Relaxed structures: I-43d Th3P4(100) on I-42d CuAlTe2(001)

1 cell of Th3P4(100) on 2 of CuAlTe2(001), with [010] along [110]; the film is strained by −1.6% and −1.6% in the plane and +1.5% along its normal. The learned potential PET-MAD placed the film on the substrate, for up to three pairs of terminations. DFT then relaxed up to 6 Å on each side of the interface, with the rest of the substrate held and the rest of the film rigid, and the same atoms of each slab alone.

The interface (14 Al, 14 Cu, 44 P, 28 Te and 33 Th atoms), relaxed in r2SCAN+rVV10:
133
Lattice="6.0173 6.0173 0 -6.0173 6.0173 0 0 0 60.48" pbc="T T F"
Te -1.604 4.869 7.83
Te 4.414 4.869 7.83
Cu -2.387 3.642 9.828
Cu 3.63 3.642 9.828
Al -0.543 5.573 9.923
Al 5.474 5.573 9.923
Te -4.499 4.511 11.149
Te 1.518 4.511 11.149
Te -1.598 1.603 11.191
Te -1.598 7.62 11.191
Cu -3.025 6.016 12.648
Cu 2.993 6.016 12.648
Al 0.026 3.001 12.696
Al 0.026 9.018 12.696
Te -1.504 4.566 14.178
Te 4.513 4.566 14.178
Te -4.513 7.468 14.178
Te 1.504 7.468 14.178
Cu 0 0 15.673
Al -3.009 3.009 15.673
Al 3.009 3.009 15.673
Cu 0 6.017 15.673
Te -1.451 1.504 17.168
Te 1.451 4.513 17.168
Te -1.451 7.522 17.168
Te 1.451 10.53 17.168
Cu 0 3.009 18.663
Al -3.009 6.017 18.663
Al 3.009 6.017 18.663
Cu 0 9.026 18.663
Te 1.504 1.558 20.158
Te -1.504 4.459 20.158
Te 1.504 7.575 20.158
Te -1.504 10.477 20.158
Al 0 0 21.653
Cu -3.009 3.009 21.653
Cu 3.009 3.009 21.653
Al 0 6.017 21.653
Te -4.459 4.513 23.148
Te 1.558 4.513 23.148
Te -1.558 7.522 23.148
Te 4.459 7.522 23.148
Cu -2.94 5.959 24.633
Cu 3.057 5.966 24.608
Al -0.115 3.089 24.656
Al 0.11 8.973 24.689
Te -1.425 10.54 26.05
Te 1.48 1.484 26.094
Te -1.922 4.232 26.197
Te 1.506 7.268 26.168
Cu -0.511 6.061 27.242
Cu -0.178 0.221 27.507
Te 1.46 3.942 27.61
Al 2.76 7.724 28.576
Te 1.237 9.944 28.82
Al -2.068 6.619 28.978
Th 4.107 4.324 29.202
P -1.028 1.128 29.431
P 1.838 6.012 29.949
Th 0.313 3.567 30.462
P -3.153 8.124 30.645
P -1.935 5.191 30.89
Th -4.748 5.757 31.398
Th -0.168 7.52 31.465
P -1.093 10.222 32.08
P 2.04 9.098 32.291
Th 3.471 6.651 32.511
P -0.091 2.049 32.912
P 1.037 5.142 32.943
Th 2.73 2.868 33.601
Th -1.781 4.395 33.66
P -4.062 6.098 34.283
P -0.998 7.209 34.28
Th 0.48 9.654 34.755
P 4.056 5.137 35.129
P 2.928 8.131 35.128
Th -0.268 1.381 35.816
Th 1.234 5.869 35.817
P 2.02 3.073 36.499
P -1.05 4.179 36.5
Th -2.527 6.634 36.911
P -4.976 5.156 37.319
P -0.073 8.109 37.319
Th 4.258 4.377 38.005
Th 2.727 8.889 38.005
P -1.028 1.179 38.692
P 1.996 6.071 38.693
Th 0.486 3.623 39.103
P -1.961 5.137 39.518
P -3.089 8.131 39.517
Th -4.783 5.869 40.206
Th -0.267 7.398 40.206
P 2.02 9.09 40.889
P -1.05 10.196 40.889
Th 3.49 6.634 41.3
P -0.073 2.092 41.709
P 1.041 5.156 41.708
Th 2.727 2.872 42.394
Th -1.759 4.377 42.394
P -4.021 6.071 43.083
P -1.028 7.197 43.081
Th 0.485 9.641 43.492
P 4.056 5.137 43.907
P 2.928 8.131 43.906
Th -0.268 1.381 44.595
Th 1.234 5.869 44.595
P 2.02 3.073 45.278
P -1.05 4.179 45.278
Th -2.527 6.634 45.69
P -4.976 5.156 46.097
P -0.073 8.109 46.098
Th 4.258 4.377 46.783
Th 2.727 8.889 46.783
P -1.028 1.179 47.47
P 1.996 6.071 47.472
Th 0.486 3.626 47.89
P -1.968 5.11 48.321
P -3.1 8.157 48.331
Th -0.258 7.376 48.946
Th -4.811 5.888 48.973
P 2.065 9.068 49.63
P -1.031 10.187 49.607
Th 3.434 6.587 50.107
P -0.14 2.15 50.465
P 1.054 5.099 50.483
Th 2.742 2.838 51.139
Th -1.733 4.535 51.162
P -0.982 7.24 51.76
P -4.114 6.056 51.929
Th 0.593 9.509 52.047
P 4.176 4.951 52.674
P 3.175 8.537 52.9
Th -0.479 1.177 53.042

The strained slab of I-43d Th3P4(100) alone (44 P and 33 Th atoms), relaxed in r2SCAN+rVV10:
77
Lattice="6.0173 6.0173 0 -6.0173 6.0173 0 0 0 38.4" pbc="T T F"
Th 3.476 4.903 7.395
P -1.17 1.213 7.638
P 1.262 6.277 7.834
Th -0.2 3.827 8.44
P 2.401 2.53 8.53
P -2.419 5.435 8.734
Th -5.155 6.141 9.331
Th -0.8 7.717 9.367
P 4.496 4.54 9.991
P 1.452 9.404 10.068
Th 2.959 7.012 10.404
P -0.578 2.373 10.865
P 0.53 5.462 10.866
Th 2.232 3.224 11.512
Th -2.293 4.701 11.544
P -4.557 6.436 12.201
P -1.507 7.525 12.189
Th -0.029 9.978 12.627
P 3.547 5.469 13.029
P 2.419 8.463 13.028
Th -0.777 1.713 13.716
Th 0.725 6.201 13.717
P 1.511 3.405 14.399
P -1.56 4.511 14.399
Th -3.036 6.966 14.811
P -5.486 5.489 15.219
P -0.582 8.441 15.219
Th 3.749 4.709 15.905
Th 2.218 9.221 15.905
P 1.486 6.403 16.593
P 4.479 7.529 16.592
Th -0.024 3.955 17.003
P 2.419 2.446 17.417
P -2.471 5.469 17.418
Th -5.293 6.201 18.106
Th -0.777 7.73 18.105
P 4.457 4.511 18.789
P 1.511 9.422 18.788
Th 2.981 6.966 19.2
P -0.582 2.424 19.609
P 0.531 5.489 19.608
Th 2.218 3.204 20.294
Th -2.269 4.709 20.294
P -4.531 6.403 20.983
P -1.538 7.529 20.981
Th -0.024 9.973 21.392
P 3.547 5.469 21.807
P 2.419 8.463 21.806
Th -0.777 1.713 22.495
Th 0.725 6.201 22.495
P 1.511 3.405 23.178
P -1.56 4.511 23.178
Th -3.036 6.966 23.59
P -5.486 5.489 23.997
P -0.582 8.441 23.998
Th 3.749 4.709 24.683
Th 2.218 9.221 24.683
P 1.486 6.403 25.372
P 4.479 7.529 25.37
Th -0.023 3.958 25.79
P 2.408 2.472 26.23
P -2.478 5.442 26.221
Th -0.767 7.708 26.846
Th -5.321 6.22 26.872
P 4.477 4.501 27.507
P 1.555 9.4 27.53
Th 2.924 6.919 28.007
P -0.65 2.482 28.365
P 0.544 5.431 28.383
Th 2.232 3.17 29.038
Th -2.242 4.868 29.062
P -1.492 7.572 29.66
P -4.624 6.388 29.829
Th 0.083 9.841 29.947
P 3.666 5.283 30.574
P 2.665 8.869 30.799
Th -0.988 1.51 30.942
